Relaxed point defects in ThUCu4Si4 (P4/mmm)

Each is one defect in a periodic cell, named by the atoms that it adds and removes. Nearby atoms may have rearranged, and its site needn't be the most stable one. Unless it was free, the lattice is the bulk crystal's, which may come from another functional.

One interstitial He atom (Cu32HeSi32Th8U8), relaxed in r2SCAN with the lattice free:
81
Lattice="-4.0858 -4.086 -9.8801 0 0 19.7602 -16.2708 -0.0725 -9.8801" pbc="T T T"
Si -16.305 -4.08 -16.046
U -18.314 -2.145 -14.824
Si -16.305 -4.084 -13.606
Cu -16.283 -2.086 -12.343
Si -18.316 -2.139 -11.09
Si -14.246 -2.124 -11.098
Th -16.272 -0.097 -9.884
Si -18.317 -2.142 -8.674
Si -14.251 -2.119 -8.682
Si -10.174 -2.108 -8.682
Cu -12.213 -2.113 -7.467
Cu -16.287 -2.128 -7.421
Cu -8.138 -2.099 -7.421
Cu -14.258 -0.089 -7.418
Si -16.285 -0.095 -6.131
He -12.213 -2.113 -4.952
U -18.321 -2.145 -4.944
U -14.347 -2.102 -4.943
U -10.078 -2.124 -4.943
U -6.104 -2.082 -4.944
Si -16.284 -0.092 -3.759
Si -8.137 -0.066 -3.754
Cu -16.287 -2.125 -2.468
Cu -8.138 -2.102 -2.468
Cu -4.075 -2.08 -2.475
Cu -14.258 -0.089 -2.471
Cu -10.173 -0.079 -2.48
Cu -6.099 -0.053 -2.48
Cu -12.213 -2.113 -2.426
Si -18.317 -2.141 -1.215
Si -14.251 -2.12 -1.208
Si -10.175 -2.107 -1.208
Si -6.108 -2.086 -1.215
Th -16.271 -0.097 -0.005
Th -12.204 -0.077 -0.003
Th -8.136 -0.064 -0.005
Th -4.067 -0.044 -0.004
Si -18.317 -2.139 1.2
Si -14.245 -2.126 1.21
Si -10.18 -2.101 1.21
Si -6.108 -2.088 1.2
Cu -16.285 -2.08 2.452
Cu -12.213 -2.113 2.473
Cu -8.14 -2.147 2.452
Cu -4.079 -2.07 2.465
Cu -14.24 -0.09 2.471
Cu -10.167 -0.057 2.472
Cu -6.081 -0.051 2.462
Cu -2.034 -0.034 2.465
Si -12.202 -0.075 3.749
Si -8.12 -0.146 3.715
Si -4.054 -0.046 3.749
U -14.253 -2.107 4.936
U -10.172 -2.12 4.936
U -6.111 -2.082 4.936
Si -16.275 -0.082 6.118
Si -12.202 -0.075 6.126
Si -4.055 -0.049 6.122
Si -8.12 -0.142 6.154
Cu -12.213 -2.113 7.401
Cu -8.142 -2.14 7.417
Cu -4.079 -2.075 7.405
Cu -14.24 -0.087 7.4
Cu -10.166 -0.062 7.401
Cu -6.082 -0.052 7.409
Cu -2.034 -0.034 7.405
Si -10.179 -2.103 8.662
Si -6.109 -2.088 8.67
Th -12.203 -0.077 9.875
Th -8.135 -0.064 9.877
Th -4.068 -0.044 9.875
Si -6.108 -2.085 11.086
Cu -4.075 -2.084 12.346
Cu -10.172 -0.084 12.352
Cu -6.099 -0.051 12.352
Cu -2.034 -0.034 12.351
Si -8.137 -0.066 13.629
Si -4.064 -0.064 13.633
Si -0.004 -0.004 13.633
Si -4.064 -0.059 15.998
Cu -2.034 -0.034 17.281

One interstitial N atom (Cu32NSi32Th8U8, net moment 0.2 μB), relaxed in r2SCAN with the lattice free:
81
Lattice="-4.0599 -4.0598 -10.0035 -8.1197 -8.1197 0 -3.9759 12.0956 0" pbc="T T T"
Si -10.121 -6.117 -8.791
Si -14.137 -2.099 -8.791
Si -10.125 -2.052 -8.801
Si -6.06 -2.057 -8.791
Si -10.078 1.96 -8.791
Si -6.013 1.955 -8.801
Si -10.057 5.999 -8.807
Si -14.117 1.939 -8.29
Cu -12.137 -6.135 -7.5
Cu -8.095 -6.121 -7.517
Cu -10.124 -4.079 -7.523
Cu -6.056 -4.082 -7.517
Cu -12.121 -2.082 -7.497
Cu -8.098 -2.053 -7.523
Cu -10.095 -0.056 -7.497
Cu -6.042 -0.041 -7.5
Cu -8.039 1.957 -7.522
Cu -10.082 3.985 -7.519
Cu -6.015 3.982 -7.522
Cu -8.042 6.024 -7.519
Cu -10.15 -8.021 -7.407
Cu -4.156 -2.027 -7.407
Cu -14.107 -0.196 -7.409
Cu -11.981 1.929 -7.409
Si -12.13 -4.108 -6.2
Si -8.094 -4.083 -6.244
Si -8.069 -0.047 -6.2
Si -12.079 3.978 -6.182
Si -8.043 3.986 -6.244
Si -8.036 8.021 -6.182
Si -12.084 -0.094 -6.135
Si -4.053 -0.005 -6.136
U -10.135 -6.102 -5.006
U -10.092 -2.086 -5.006
U -6.075 -2.042 -5.006
U -14.108 1.931 -4.992
U -10.078 1.961 -5.006
U -6.032 1.974 -5.007
U -10.048 5.99 -5.021
U -6.018 6.021 -5.006
Si -8.113 -4.065 -3.877
Si -8.024 3.966 -3.878
Si -12.103 -0.074 -3.769
Si -8.07 -0.048 -3.812
Si -4.034 -0.023 -3.769
Si -12.096 3.961 -3.831
Si -4.009 4.013 -3.812
Si -8.019 8.038 -3.831
Cu -8.216 -6.087 -2.606
Cu -6.091 -3.961 -2.606
Cu -10.047 3.864 -2.604
Cu -7.921 5.989 -2.604
Cu -10.102 -4.1 -2.513
Cu -8.077 -2.075 -2.513
Cu -4.035 -2.061 -2.496
Cu -10.075 -0.078 -2.49
Cu -6.065 -0.019 -2.49
Cu -1.996 -0.022 -2.496
Cu -12.102 1.964 -2.494
Cu -8.061 1.978 -2.515
Cu -4.039 2.007 -2.49
Cu -6.035 4.003 -2.515
Cu -3.979 6.017 -2.49
Cu -6.022 8.045 -2.494
Si -10.057 5.999 -1.723
Si -10.073 -2.105 -1.212
Si -6.061 -2.058 -1.221
Si -10.077 1.961 -1.222
Si -6.065 2.008 -1.211
Si -2 2.003 -1.221
Si -6.018 6.02 -1.222
Si -5.997 10.059 -1.205
Th -7.995 -4.182 -0.005
Th -8.069 -0.048 -0.005
Th -4.033 -0.024 -0.005
Th -4.01 4.011 -0.005
Th -12.003 4.055 -0.005
Th -8.142 4.084 -0.005
N -10.056 5.999 -0.005
Th -8.112 7.945 -0.005
Th -3.984 8.047 -0.005

One interstitial H atom (Cu32HSi32Th8U8), relaxed in r2SCAN with the lattice free:
81
Lattice="-4.0887 -4.0835 -9.8655 0 0 19.7311 0.0963 16.2378 9.8655" pbc="T T T"
Cu -4.076 -2.056 -7.403
Si -4.063 -0.027 -6.128
Si -4.043 -0.025 -3.762
Cu -4.076 -2.056 -2.483
Cu -2.018 -0.015 -2.482
Cu -4.05 2.003 -2.479
Cu -4.025 6.073 -2.487
Si -2.018 2.014 -1.22
Th -4.058 -0.027 -0.004
Th -4.039 4.033 -0.011
Si -2.017 2.016 1.197
Si -1.995 6.076 1.196
Cu -4.076 -2.056 2.457
Cu -2.027 -0.016 2.458
Cu -4.05 2.001 2.459
Cu -2.002 4.048 2.455
Cu -4.027 6.066 2.459
Cu -1.983 8.104 2.455
Cu -4.003 10.124 2.458
Si -4.06 -0.029 3.731
Si -4.028 4.033 3.729
Si -4.015 8.095 3.736
Si -3.991 12.152 3.737
U -2.023 2.02 4.919
U -1.984 6.07 4.919
U -1.982 10.138 4.919
Si -0.02 -0.004 6.104
Si -3.947 4.028 6.117
Si -4.013 8.092 6.106
Si 0.046 8.117 6.106
Cu -4.076 -2.056 7.38
Cu -2.045 -0.014 7.383
Cu -1.947 4.047 7.404
Cu -1.983 8.104 7.382
Cu -2.019 12.161 7.404
Si -2.045 -2.043 8.645
Si -2.02 2.013 8.647
Si -1.994 6.079 8.648
Si -1.972 10.129 8.648
Si -1.947 14.195 8.647
Th -4.063 -0.027 9.854
Th -0.005 -0.002 9.861
Th -4.035 4.032 9.854
Th -4.015 8.092 9.855
Th 0.069 12.176 9.854
Si -2.02 2.017 11.063
Si -1.994 6.077 11.064
Si -1.972 10.131 11.064
Si -1.946 14.191 11.063
Cu -2.035 -0.014 12.323
Cu -4.051 2.001 12.323
Cu -2.006 4.048 12.322
Cu -4.027 6.059 12.324
Cu -1.983 8.104 12.333
Cu -1.96 12.16 12.322
Si -0.003 0 13.596
Si -4.04 4.03 13.602
U -2.023 2.03 14.783
U -1.997 6.072 14.783
U -1.969 10.137 14.783
U -1.943 14.178 14.783
H -1.983 8.104 15.6
Si 0.022 4.052 15.965
Si -3.988 12.157 15.965
Cu -2.008 4.039 17.245
Cu 0.032 6.086 17.241
Cu -3.998 10.122 17.241
Cu 0.059 10.135 17.244
Cu -1.958 12.169 17.245
Cu -1.983 8.104 17.31
Cu 0.084 14.205 17.252
Si -1.995 6.059 18.511
Si -1.971 10.149 18.511
Th -3.992 12.152 19.719
Si -1.971 10.133 20.927
Si -1.949 14.192 20.928
Cu -1.964 12.161 22.186
Cu 0.084 14.207 22.19
Si 0.062 12.176 23.461
U -1.943 14.188 24.65
Si -0.019 12.181 25.848

One interstitial C atom (CCu32Si32Th8U8, net moment 0.2 μB), relaxed in r2SCAN with the lattice free:
81
Lattice="-4.0576 -4.0575 -10.0278 -8.1151 -8.1151 0 -3.9764 12.0915 0.0001" pbc="T T T"
Si -10.118 -6.1 -8.813
Si -6.108 -6.052 -8.823
Si -14.134 -2.084 -8.813
Si -6.06 -2.042 -8.813
Si -14.086 1.926 -8.822
Si -10.076 1.975 -8.813
Si -6.04 1.995 -8.831
Si -10.097 -2.063 -8.267
Cu -10.113 -8.138 -7.543
Cu -12.145 -6.101 -7.534
Cu -8.101 -6.086 -7.516
Cu -6.074 -4.059 -7.516
Cu -4.022 -2.046 -7.543
Cu -14.12 -0.066 -7.518
Cu -6.059 -0.014 -7.534
Cu -12.094 1.96 -7.518
Cu -8.048 1.975 -7.531
Cu -10.081 4.013 -7.543
Cu -6.02 4.003 -7.531
Cu -8.057 6.036 -7.543
Cu -10.086 -4.221 -7.4
Cu -12.256 -2.052 -7.399
Cu -7.938 -2.073 -7.4
Cu -10.108 0.096 -7.399
Si -4.024 -0.021 -6.257
Si -8.055 4.01 -6.256
Si -8.11 -8.108 -6.214
Si -12.141 -4.107 -6.195
Si -4.052 -4.05 -6.214
Si -8.053 -0.018 -6.195
Si -8.06 -4.1 -6.147
Si -12.134 -0.026 -6.148
U -10.113 -6.105 -5.019
U -10.088 -2.072 -5.034
U -6.055 -2.047 -5.019
U -14.107 1.948 -5.02
U -10.097 1.994 -5.019
U -6.03 1.986 -5.004
U -10.05 6.005 -5.017
U -6.039 6.052 -5.019
Si -4.002 -0.043 -3.89
Si -8.076 4.031 -3.889
Si -8.109 -8.107 -3.823
Si -8.081 -4.078 -3.78
Si -4.052 -4.05 -3.823
Si -12.112 -0.048 -3.781
Si -8.084 -0.049 -3.842
Si -3.995 4.039 -3.842
Cu -6.029 -0.164 -2.637
Cu -8.198 2.006 -2.638
Cu -3.881 1.984 -2.637
Cu -6.05 4.154 -2.638
Cu -8.079 -6.104 -2.494
Cu -10.116 -4.072 -2.503
Cu -6.056 -4.08 -2.494
Cu -8.088 -2.043 -2.503
Cu -4.043 -2.028 -2.521
Cu -10.078 -0.054 -2.506
Cu -2.017 -0.002 -2.521
Cu -12.115 1.979 -2.494
Cu -10.062 3.991 -2.519
Cu -8.036 6.018 -2.519
Cu -3.99 6.033 -2.506
Cu -6.024 8.07 -2.494
Si -6.039 1.995 -1.77
Si -10.097 -2.063 -1.206
Si -6.06 -2.042 -1.225
Si -2.05 -1.994 -1.214
Si -10.077 1.974 -1.224
Si -2.003 2.016 -1.225
Si -10.028 5.984 -1.215
Si -6.019 6.032 -1.224
Th -8.11 -8.109 -0.005
Th -8.086 -4.074 -0.005
Th -4.051 -4.05 -0.005
Th -7.967 0.068 -0.005
Th -4.146 0.101 -0.005
C -6.039 1.995 -0.005
Th -7.931 3.886 -0.005
Th -4.113 3.923 -0.005
Th -3.992 8.063 -0.005

One interstitial O atom (Cu32OSi32Th8U8, net moment 21.7 μB), relaxed in r2SCAN with the lattice free:
81
Lattice="-4.0633 -4.0913 -9.8698 -0.0137 -0.0041 19.7468 -16.2402 -0.0314 -9.8623" pbc="T T T"
Cu -18.282 -4.117 -17.246
U -18.239 -2.091 -14.754
Cu -10.15 -4.084 -12.352
Cu -18.287 -4.109 -12.329
Cu -14.2 -4.1 -12.347
Cu -16.238 -2.535 -12.126
Si -14.192 -2.008 -11.11
Th -12.182 -4.098 -9.881
Th -8.119 -4.081 -9.884
Si -18.251 -2.07 -8.687
Si -14.207 -2.061 -8.675
Si -10.147 -2.07 -8.664
Cu -14.174 -4.109 -7.407
Cu -12.179 -2.064 -7.406
Cu -16.235 -2.044 -7.401
Cu -8.114 -2.032 -7.397
Si -16.203 -4.102 -6.126
Si -4.069 -4.065 -6.111
Si -8.121 -4.049 -6.119
Si -12.182 -0.044 -6.094
U -14.211 -2.106 -4.942
U -10.136 -2.102 -4.943
U -6.097 -2.055 -4.933
Si -16.199 -4.116 -3.752
Si -8.112 -0.029 -3.757
Si -8.132 -4.094 -3.749
Si -12.182 -0.343 -3.719
Si -16.254 -0.05 -3.733
Cu -14.179 -4.103 -2.459
Cu -10.157 -4.078 -2.461
Cu -6.101 -4.068 -2.464
Cu -18.214 -3.987 -2.473
Cu -16.25 -2.088 -2.458
Cu -8.129 -2.062 -2.474
Cu -4.073 -2.069 -2.482
Cu -12.186 -2.285 -2.419
Si -14.219 -2.059 -1.188
Si -10.152 -2.047 -1.193
Si -6.097 -2.028 -1.214
Si -2.034 -1.974 -1.246
Th -16.243 -4.105 0.019
Th -8.123 -4.082 0.023
Th -4.057 -4.068 0.026
Th -12.174 -0.06 0.053
Si -18.264 -2.084 1.235
Si -14.227 -2.09 1.235
Si -10.145 -2.073 1.222
Si -6.092 -2.049 1.19
Cu -4.048 -1.917 2.412
Cu -12.184 -2.065 2.495
Cu -8.11 -2.054 2.469
Cu -16.242 -2.034 2.531
Cu -14.158 -0.033 2.469
Cu -6.076 -0.021 2.456
Cu -2.028 -0.017 2.464
Si -4.05 -3.916 3.622
Si -8.095 -0.02 3.741
Si -12.183 -4.103 3.753
Si -8.136 -4.091 3.753
U -10.144 -2.073 4.928
U -6.1 -2.049 4.897
U -2.025 -2.023 4.909
U -14.224 -2.067 4.971
O -16.263 -1.535 5.887
Si -4.058 -3.875 6.078
Si -8.1 -0.121 6.106
Cu -6.14 -3.956 7.392
Cu -12.178 -2.075 7.381
Cu -8.117 -2.11 7.41
Cu -4.068 -1.976 7.448
Si -10.156 -2.05 8.664
Si -6.106 -1.996 8.703
Si -2.019 -1.991 8.7
Th -4.065 -4.083 9.827
Th -8.124 -0.021 9.916
Si -6.086 -2.068 11.097
Cu -2.063 -0.015 12.335
Cu -4.055 -2.039 12.355
Cu -10.166 -0.042 12.373
Cu -6.093 -0.028 12.35
Si -4.076 -0.029 15.986

One interstitial B atom (BCu32Si32Th8U8, net moment 0.1 μB), relaxed in r2SCAN with the lattice free:
81
Lattice="-4.0654 -4.0654 -10.0223 -8.1308 -8.1308 0 -3.9834 12.1143 0" pbc="T T T"
Si -10.149 -6.122 -8.811
Si -6.129 -6.065 -8.815
Si -14.183 -2.091 -8.811
Si -6.072 -2.045 -8.811
Si -14.125 1.931 -8.815
Si -10.103 1.989 -8.811
Si -6.061 1.998 -8.822
Si -10.127 -2.067 -8.185
Cu -10.146 -8.157 -7.535
Cu -12.18 -6.12 -7.523
Cu -8.127 -6.102 -7.513
Cu -6.092 -4.067 -7.513
Cu -4.037 -2.047 -7.535
Cu -14.163 -0.067 -7.515
Cu -6.074 -0.014 -7.523
Cu -12.127 1.969 -7.515
Cu -8.072 1.985 -7.517
Cu -10.107 4.023 -7.535
Cu -6.048 4.009 -7.517
Cu -8.086 6.044 -7.535
Cu -10.121 -4.265 -7.381
Cu -12.326 -2.061 -7.379
Cu -7.929 -2.073 -7.381
Cu -10.133 0.132 -7.379
Si -8.136 -8.123 -6.213
Si -12.182 -4.123 -6.194
Si -8.082 -4.112 -6.155
Si -4.071 -4.058 -6.213
Si -12.171 -0.023 -6.159
Si -8.071 -0.012 -6.194
Si -4.042 -0.021 -6.248
Si -8.08 4.017 -6.244
U -10.116 -2.078 -5.065
U -10.135 -6.124 -5.016
U -6.07 -2.059 -5.016
U -14.144 1.951 -5.018
U -10.134 2.006 -5.016
U -6.051 1.988 -4.966
U -10.079 6.016 -5.013
U -6.069 6.071 -5.016
Si -4.017 -0.046 -3.876
Si -8.106 4.043 -3.873
Si -8.136 -8.123 -3.818
Si -8.107 -4.086 -3.784
Si -4.071 -4.058 -3.818
Si -8.117 -0.058 -3.837
Si -12.145 -0.049 -3.788
Si -4.005 4.054 -3.837
Cu -6.055 -0.2 -2.651
Cu -8.261 2.004 -2.652
Cu -3.863 1.992 -2.651
Cu -6.067 4.198 -2.652
Cu -8.103 -6.113 -2.496
Cu -10.139 -4.079 -2.509
Cu -6.081 -4.091 -2.496
Cu -8.115 -2.054 -2.509
Cu -4.061 -2.037 -2.519
Cu -10.114 -0.057 -2.514
Cu -2.026 -0.002 -2.519
Cu -12.151 1.978 -2.497
Cu -10.097 3.998 -2.516
Cu -8.061 6.034 -2.516
Cu -4.006 6.051 -2.514
Cu -6.041 8.088 -2.497
Si -6.062 1.999 -1.847
Si -10.127 -2.067 -1.21
Si -6.084 -2.057 -1.22
Si -2.063 -2 -1.217
Si -10.117 1.975 -1.22
Si -2.006 2.021 -1.22
Si -10.059 5.996 -1.217
Si -6.038 6.054 -1.22
Th -8.111 -4.083 -0.005
Th -4.069 -4.058 -0.005
Th -8.024 0.037 -0.005
Th -0.005 0.006 -0.005
Th -4.133 0.069 -0.005
B -6.061 1.997 -0.005
Th -7.989 3.926 -0.005
Th -4.101 3.961 -0.005
Th -4.011 8.079 -0.005

One interstitial Ni atom (Cu32NiSi32Th8U8), relaxed in r2SCAN with the lattice free:
81
Lattice="-4.1329 -4.0966 -9.8352 0 0 19.6703 0.1056 16.2795 9.8351" pbc="T T T"
Cu -4.119 -2.075 -7.363
Si -4.077 -0.032 -6.097
Si -4.053 4.033 -3.711
Cu -4.119 -2.075 -2.468
Cu -2.068 -0.056 -2.475
Cu -4.076 1.984 -2.454
Cu -4.039 6.088 -2.466
Si -1.998 1.975 -1.225
Th -4.099 -0.034 -0.005
Th -3.764 4.053 -0.005
Si -1.998 1.975 1.216
Si -1.957 6.115 1.219
Cu -4.076 1.984 2.445
Cu -4.119 -2.075 2.459
Cu -2.068 -0.056 2.466
Cu -1.962 4.045 2.48
Cu -4.039 6.088 2.457
Cu -2 8.113 2.497
Si -0.027 -0.021 3.738
Si -4.053 4.033 3.702
Si -4.049 8.099 3.758
U -2.038 2.02 4.9
U -1.998 6.077 4.941
U -2.001 10.15 4.942
Si -4.078 -0.032 6.088
Si 0.024 4.054 6.099
Si -4.023 12.172 6.098
Cu -2.039 4.034 7.344
Cu -1.999 8.113 7.33
Cu -1.96 12.192 7.344
Cu -4.119 -2.075 7.354
Cu -2.037 0.003 7.36
Cu -4.056 2.006 7.355
Si -2.107 -2.028 8.61
Si -2.027 2.031 8.628
Si -2.017 6.072 8.607
Si -1.982 10.154 8.607
Si -1.972 14.195 8.628
Th -4.089 -0.016 9.831
Th -4.075 4.051 9.831
Ni -2 8.113 9.831
Th 0.076 12.176 9.831
Th 0.09 16.243 9.831
Si -2.027 2.031 11.033
Si -1.972 14.195 11.033
Si -2.107 -2.028 11.051
Si -2.017 6.072 11.054
Si -1.982 10.154 11.054
Cu -2.037 0.003 12.301
Cu -4.056 2.006 12.307
Cu -2.039 4.034 12.317
Cu -2 8.113 12.332
Cu -1.96 12.192 12.317
Cu 0.057 14.22 12.307
Si 0.024 4.054 13.563
Si -4.023 12.172 13.563
U -1.998 6.077 14.72
U -2.001 10.15 14.72
U -2.038 2.02 14.761
U -1.961 14.207 14.761
Si -0.027 -0.021 15.923
Si -4.049 8.099 15.903
Si 0.05 8.127 15.903
Si 0.054 12.193 15.959
Cu -1.962 4.045 17.181
Cu -2 8.113 17.164
Cu 0.04 10.138 17.204
Cu -2.037 12.181 17.181
Cu 0.077 14.243 17.217
Si -1.957 6.115 18.442
Si -2.042 10.112 18.442
Th -0.235 12.174 19.666
Th 0.1 16.261 19.666
Si -2.042 10.112 20.89
Cu 0.04 10.138 22.128
Cu 0.077 14.243 22.115
Cu -2.037 12.181 22.151
Si 0.05 8.127 23.428
Si 0.054 12.193 23.372
U -1.961 14.207 24.571
Cu 0.057 14.22 27.025

One interstitial Cl atom (ClCu32Si32Th8U8, net moment 0.2 μB), relaxed in r2SCAN with the lattice free:
81
Lattice="-4.0803 -4.1093 -9.8964 -0.0147 -0.0135 19.8035 -16.3154 -0.0211 -9.89" pbc="T T T"
Cu -18.387 -4.089 -17.313
Si -16.334 -3.933 -16.098
Si -12.192 -4.098 -13.675
Si -16.334 -3.579 -13.652
Cu -18.436 -3.971 -12.371
Cu -14.166 -3.955 -12.36
Cu -10.184 -4.094 -12.349
Cu -16.31 -1.809 -12.224
Si -14.247 -1.997 -11.035
Th -16.32 -4.115 -9.938
Th -12.244 -4.101 -9.856
Si -14.279 -2.059 -8.628
Si -10.218 -2.092 -8.603
Cu -18.397 -4.131 -7.415
Cu -16.358 -2.06 -7.433
Cu -8.077 -2.116 -7.42
Cu -12.26 -2.002 -7.342
Si -16.358 -4.111 -6.131
Si -4.114 -4.07 -6.15
U -9.946 -2.152 -5.165
U -6.12 -2.06 -4.961
U -14.459 -2.031 -5.038
U -18.353 -2.095 -4.93
Si -4.115 -4.112 -3.771
Cl -12.151 -1.637 -3.831
Si -16.351 -4.133 -3.739
Si -8.148 -4.118 -3.746
Cu -10.176 -4.111 -2.457
Cu -6.129 -4.092 -2.47
Cu -16.345 -2.086 -2.471
Cu -4.087 -2.101 -2.463
Cu -8.179 -2.044 -2.493
Cu -18.387 -4.101 -2.443
Cu -14.323 -4.127 -2.441
Cu -12.256 -2.725 -1.98
Si -14.319 -1.997 -1.209
Si -10.18 -2.008 -1.182
Si -6.136 -2.039 -1.209
Si -2.068 -1.986 -1.165
Th -8.165 -4.101 0.007
Th -4.094 -4.091 -0.011
Th -16.327 -4.101 0.061
Th -4.086 -0.012 0.06
Si -10.19 -2.064 1.232
Si -6.131 -2.082 1.217
Si -2.055 -2.066 1.221
Si -14.284 -2.05 1.21
Cu -16.318 -1.956 2.449
Cu -14.295 -4.092 2.508
Cu -10.134 -4.123 2.496
Cu -6.118 -4.119 2.48
Cu -4.089 -2.085 2.486
Cu -12.244 -2.028 2.475
Cu -8.166 -2.044 2.496
Cu -6.137 -0.077 2.505
Cu -10.217 -0.024 2.502
Cu -2.035 -0.028 2.478
Si -12.192 -4.105 3.737
Si -8.145 -4.095 3.781
Si -4.102 -4.078 3.791
Si -4.036 -0.076 3.763
Si -8.178 -0.018 3.814
U -14.262 -2.005 4.929
U -10.206 -2.084 4.952
U -6.133 -2.083 4.963
Si -4.112 -4.037 6.152
Si -8.173 -0.365 6.215
Cu -6.144 -4.086 7.449
Cu -4.107 -2.024 7.45
Cu -8.187 -2.316 7.517
Cu -12.242 -2.069 7.451
Si -6.138 -2.05 8.723
Si -2.059 -2.032 8.694
Si -10.221 -2.062 8.753
Th -4.091 -4.083 9.958
Th -8.164 -0.106 10.09
Si -6.084 -2.088 11.138
Si -2.041 -2.038 11.105
Cu -4.06 -2.02 12.389
U -2.095 -2.008 14.815
Si -4.088 -0.108 16.041
